Relaxed surfaces of NaBi2FeO6 (R3)

Miller indices refer to the conventional cell with roughly a = 5.6 Å, c = 15.6 Å. A slab's termination, or an adsorbate's site, needn't be the most stable one. Unless it was free, the lattice is the bulk crystal's, which may come from another functional.

A (01-11) slab (16 Bi, 8 Fe, 8 Na and 48 O atoms, net moment 2 μB), relaxed in r2SCAN+rVV10+U with the first 32 atoms held:
80
Lattice="5.5001 0 0 2.75 15.9757 0 0 0 28.1652" pbc="T T F"
O 6.133 4.306 11.662
O 3.772 9.539 11.957
Fe 5.5 10.518 11.983
Bi 5.5 0.27 12.109
O 1.831 1.277 12.115
O 4.84 6.471 12.534
O 7.08 11.795 12.539
Na 2.75 7.37 12.663
Bi 5.5 13.537 12.926
O 6.595 9.212 13.003
O 3.383 14.483 13.178
O 3.772 3.74 13.472
Fe 5.5 4.719 13.499
Bi 2.75 10.447 13.624
O 4.581 11.454 13.631
O 4.84 0.673 14.05
O 1.58 5.997 14.054
Na 2.75 1.571 14.179
Bi 5.5 7.738 14.442
O 1.095 3.413 14.519
O 3.383 8.684 14.693
O 6.522 13.917 14.988
Fe 2.75 14.896 15.014
Bi 2.75 4.648 15.14
O 4.581 5.655 15.146
O 1.58 0.198 15.57
O 2.09 10.85 15.565
Na 5.5 11.748 15.694
Bi 5.5 1.94 15.957
O 3.845 13.59 16.034
O 3.383 2.885 16.209
O 6.522 8.119 16.503
O 6.804 10.97 7.474
Na 5.563 8.598 7.804
Fe 2.761 11.897 7.903
O 4.187 12.968 7.934
O 2.154 7.731 8.103
O 3.879 10.486 8.306
O 1.072 5.039 9.038
Fe 2.608 6.152 9.034
O 7.267 12.902 9.048
Bi 5.511 11.756 9.056
Na 5.543 2.914 9.283
O 4.378 7.379 9.452
O 2.181 1.852 9.606
Bi 2.702 8.964 9.802
O 3.818 4.784 9.867
O 6.1 10.046 10.12
O 3.968 15.386 10.502
Fe 2.704 0.449 10.571
Bi 5.472 6.004 10.554
O 1.851 7.018 10.701
O 4.314 1.54 10.901
O 4.844 12.26 10.962
Na 2.795 13.32 10.986
Bi 2.692 3.397 11.284
O 6.552 15.077 11.443
Fe 2.81 9.026 16.543
O 7.312 15.834 16.639
Bi 5.52 14.745 16.674
O 4.369 10.223 16.954
O 2.114 5.125 17.115
Na 5.493 5.89 17.176
Bi 2.711 12.01 17.42
O 3.786 7.635 17.5
O 6.304 13 17.555
O 1.144 2.387 17.955
Fe 2.852 3.26 18.053
O 1.954 10.005 18.125
Bi 5.583 8.922 18.195
O 4.393 4.241 18.288
Na 0.066 0.149 18.584
O 4.822 15.234 18.587
Bi 2.76 6.26 18.891
O 3.836 1.736 19.022
O 6.307 7.048 19.097
O 2.143 4.064 19.572
Bi 5.65 3.12 19.782
Bi 2.798 0.346 20.209
O 0.953 1.146 20.491

A (02-21) slab (20 Bi, 10 Fe, 10 Na and 60 O atoms), relaxed in r2SCAN+rVV10+U with the first 38 atoms held:
100
Lattice="10.6505 0 0 2.8403 10.6271 0 0 0 27.1829" pbc="T T F"
O 2.491 1.048 11.512
O 3.911 6.361 11.512
O 5.63 2.026 11.572
Na 5.292 4.279 11.577
O 7.05 7.339 11.572
Na 6.712 9.592 11.577
O 7.489 0.19 12.116
O 8.909 5.503 12.116
Bi 9.302 3.207 12.226
Bi 10.722 8.521 12.226
O 10.614 1.221 12.352
O 12.034 6.535 12.352
O 3.056 3.818 12.596
O 4.476 9.132 12.596
Fe 1.671 2.4 12.714
Fe 3.091 7.714 12.714
Bi 6.12 1.211 13.433
Bi 7.54 6.524 13.433
O 6.104 5.013 13.575
O 7.524 10.327 13.575
Na 9.197 0.388 13.93
O 7.816 2.471 13.865
O 10.955 3.449 13.925
Na 10.617 5.702 13.93
O 9.236 7.784 13.865
O 12.375 8.762 13.925
O 2.164 1.613 14.469
O 3.584 6.926 14.469
Bi 3.977 4.63 14.579
Bi 5.397 9.944 14.579
O 5.288 2.645 14.705
O 6.709 7.958 14.705
O 8.381 5.242 14.949
O 9.802 10.555 14.949
Fe 6.996 3.823 15.067
Fe 8.416 9.137 15.067
Bi 0.795 2.634 15.786
Bi 2.215 7.948 15.786
O 9.176 2.309 7.597
O 10.596 7.623 7.597
Bi 9.509 0.331 7.766
Bi 10.929 5.645 7.766
Bi 7.542 3.631 8.604
Bi 8.963 8.944 8.604
O 6.091 2.049 8.968
O 7.511 7.363 8.967
O 9.475 5.022 9.148
O 10.895 10.336 9.148
O 0.314 0.677 9.243
O 1.735 5.991 9.243
Na 10.563 2.859 9.347
Na 11.983 8.173 9.347
Bi 4.084 1.766 9.909
O 3.625 3.881 9.927
Bi 5.504 7.079 9.909
O 5.045 9.195 9.927
O 6.911 5.054 10.163
O 8.331 10.368 10.163
Fe 7.023 0.944 10.324
O 8.325 2.467 10.298
Fe 8.443 6.257 10.324
O 9.745 7.781 10.298
Bi 2.278 5.07 11.034
Bi 3.698 10.384 11.034
O 11.428 3.613 11.248
O 12.849 8.927 11.248
O 9.947 1.15 15.776
O 11.367 6.464 15.776
O 2.435 3.966 16.268
O 5.692 4.865 16.339
O 3.855 9.279 16.268
O 7.112 10.178 16.339
Na 3.753 1.796 16.447
Na 5.173 7.11 16.447
O 7.582 3.046 16.815
O 9.002 8.36 16.815
Bi 7.931 0.816 16.897
Bi 9.351 6.13 16.897
O 10.696 4.079 17.138
O 12.117 9.392 17.138
O 1.507 1.185 17.198
O 2.927 6.498 17.198
Fe 0.122 0.02 17.264
Fe 1.542 5.334 17.264
O 4.738 2.589 18.248
Bi 6.224 4.031 18.186
O 6.158 7.903 18.248
Bi 7.645 9.345 18.186
O 9.734 0.894 18.389
O 11.154 6.207 18.389
O 8 5.27 18.558
O 9.42 10.583 18.558
Na 9.328 3.149 18.912
Na 10.748 8.462 18.912
Fe 5.589 1.369 19.375
Fe 7.009 6.683 19.375
O 4.2 0.183 19.548
O 5.62 5.497 19.548
O 6.969 2.575 19.592
O 8.389 7.889 19.592

A (21-31) slab (12 Bi, 6 Fe, 6 Na and 36 O atoms), relaxed in r2SCAN+rVV10+U with the first 25 atoms held:
60
Lattice="5.9934 0 0 1.5776 12.4272 0 0 0 25.725" pbc="T T F"
O 2.79 6.346 10.902
O 4.249 3.389 10.986
Bi 4.341 10.744 10.957
O 4.24 8.667 11.163
Na 1.607 12.409 11.335
Bi 2.46 2.153 11.828
O 5.835 5.762 11.998
Fe 5.771 3.787 12.199
O 1.361 8.219 12.156
O 5.92 11.177 12.256
O 0.267 1.798 12.69
Bi 1.817 6.195 12.745
O 3.303 11.268 12.774
O 1.716 4.119 12.951
Na 5.077 7.861 13.123
Bi 1.514 10.032 13.616
O 3.311 1.214 13.786
O 4.83 3.671 13.944
O 3.396 6.628 14.044
Fe 4.825 11.666 13.987
Bi 5.287 1.647 14.533
O 5.314 9.677 14.478
O 6.773 6.72 14.562
O 6.764 11.998 14.739
Na 2.553 3.313 14.911
O 3.436 12.371 7.675
Na 5.092 8.964 7.938
Bi 1.747 11.304 8.253
O 3.167 2.116 8.627
Fe 3.26 0.399 8.758
O 4.879 5.155 8.893
O 3.476 7.755 8.85
O 5.213 10.906 9.05
O 5.181 0.523 9.128
Bi 5.319 3.033 9.135
O 6.521 7.806 9.361
Na 2.538 4.556 9.455
Bi 4.869 6.787 10.121
O 2.336 10.33 10.058
Fe 2.174 8.233 10.248
O 2.308 0.298 10.461
O 0.915 3.319 10.528
O 3.628 11.523 15.52
O 1.062 1.91 15.709
O 2.186 9.102 15.737
Bi 5.136 5.619 15.83
Fe 2.222 6.974 15.828
Bi 4.178 9.502 16.215
O 2.839 5.074 16.404
O 4.46 2.014 16.465
O 4.073 7.464 16.601
Na 7.074 11.065 16.912
Bi 2.386 0.585 17.148
O 6.817 6.591 17.149
Fe 6.06 2.274 17.434
O 5.815 4.114 17.507
O 4.943 10.551 17.715
O 0.326 0.512 17.866
O 1.704 2.633 18.149
Bi 1.736 4.915 18.184

A (3-2-15) slab (16 Bi, 8 Fe, 8 Na and 48 O atoms, net moment 1.4 μB), relaxed in r2SCAN+rVV10+U with the first 30 atoms held:
80
Lattice="5.9934 0 0 -2.5237 14.3313 0 0 0 26.6377" pbc="T T F"
O 1.819 10.464 11.139
O 0.788 0.045 11.342
Fe 0.723 6.46 11.418
O 1.213 13.135 11.365
Bi 3.406 12.209 11.476
Na 3.499 3.782 12.061
Bi 0.24 9.541 12.149
O -0.217 2.764 12.219
O 2.662 1.678 12.313
O -0.798 5.595 12.357
O 1.819 5.187 12.689
O 1.213 7.858 12.916
O 4.257 9.099 12.892
Fe 0.723 1.183 12.969
Bi 3.406 6.932 13.026
Na 0.975 12.837 13.611
Bi 0.24 4.264 13.7
O 3.253 11.818 13.77
O 5.195 0.318 13.907
O 0.139 10.733 13.863
O -0.705 14.241 14.239
O 4.257 3.822 14.443
O 1.213 2.581 14.466
Fe -1.8 10.237 14.519
Bi 3.406 1.655 14.577
Na 0.975 7.56 15.162
O 3.253 6.541 15.32
Bi -2.284 13.318 15.25
O 0.139 5.456 15.413
O 2.672 9.372 15.458
Na 0.158 5.035 7.251
Bi 2.793 10.902 7.641
O 2.389 4.078 7.73
O 4.973 3.111 7.841
O 1.5 6.925 7.845
O 4.583 6.466 8.168
Bi -0.222 8.276 8.394
O 0.862 10.464 8.353
O 3.795 9.351 8.464
Fe 3.358 2.813 8.559
Na 0.122 0.025 8.841
Bi 2.81 5.827 8.98
O 2.686 12.252 9.239
O -0.264 13.306 9.165
O 1.802 1.932 9.256
O 4.29 1.419 9.536
Fe 0.697 11.765 9.833
Bi -0.037 3.228 9.932
O 0.86 5.179 9.941
O 3.793 4.151 9.966
Bi 2.741 0.435 10.584
O -0.193 8.034 10.568
Na 3.456 9.046 10.601
O 2.647 6.938 10.778
O -0.796 10.884 10.859
O -0.687 8.968 15.746
O -1.314 11.631 16.032
O 1.742 12.935 16.042
Fe 4.058 4.89 16.098
Bi 0.855 10.782 16.117
Na 1.004 2.387 16.658
Bi 3.758 8.012 16.747
O 0.251 0.377 16.768
O 3.32 1.306 16.901
O 2.488 4.129 16.887
O 5.222 3.698 17.232
O 1.688 7.477 17.478
Bi 0.741 5.306 17.561
O 4.652 6.349 17.566
Fe 1.481 13.917 17.776
O 0.571 10.205 18.308
Bi 3.651 2.702 18.495
O 3.492 9.203 18.466
Na -1.445 11.227 18.454
O -0.108 13.244 18.519
Fe 1.679 8.901 18.674
O 2.954 12.821 18.697
Bi 0.738 0.1 18.773
O 4.762 0.941 19.082
O 1.582 1.891 19.117

A (10-11) slab (8 Bi, 4 Fe, 4 Na and 24 O atoms, net moment 0.6 μB), relaxed in r2SCAN+rVV10+U with the first 20 atoms held:
40
Lattice="5.5001 0 0 2.75 5.3252 0 0 0 32.2374" pbc="T T F"
Na 5.5 2.873 11.957
O 2.09 2.061 12.362
O 6.133 5.109 12.878
Bi 2.75 4.189 13.209
O 4.33 2.536 13.882
Fe 2.75 1.169 14.152
O 1.022 0.35 14.688
O 1.831 2.877 14.974
Bi 5.5 2.045 15.542
O 3.845 0.677 15.734
Na 2.75 4.294 16.503
O 4.84 3.481 16.909
O 0.633 1.204 17.424
Bi 2.75 0.284 17.756
O 7.08 3.956 18.428
Fe 5.5 2.59 18.699
O 3.772 1.77 19.234
O 4.581 4.297 19.52
Bi 2.75 3.466 20.088
O 1.095 2.097 20.281
Na 2.698 1.325 7.496
O 4.82 0.7 7.911
O 3.329 3.423 8.432
Bi 5.251 2.596 8.805
O 1.537 1.002 9.328
Fe 2.718 4.918 9.406
O 6.468 4.249 10.118
O 4.566 1.501 10.512
Bi 2.699 0.591 10.993
O 3.773 4.565 11.206
Na 2.791 0.413 21.02
O 7.595 4.87 21.494
O 3.4 2.711 21.99
Bi 5.549 1.775 22.489
O 1.658 0.181 22.905
Fe 2.783 4.096 23.162
O 6.499 3.301 23.737
O 4.717 0.355 23.961
O 3.721 3.48 24.486
Bi 5.462 4.935 24.627
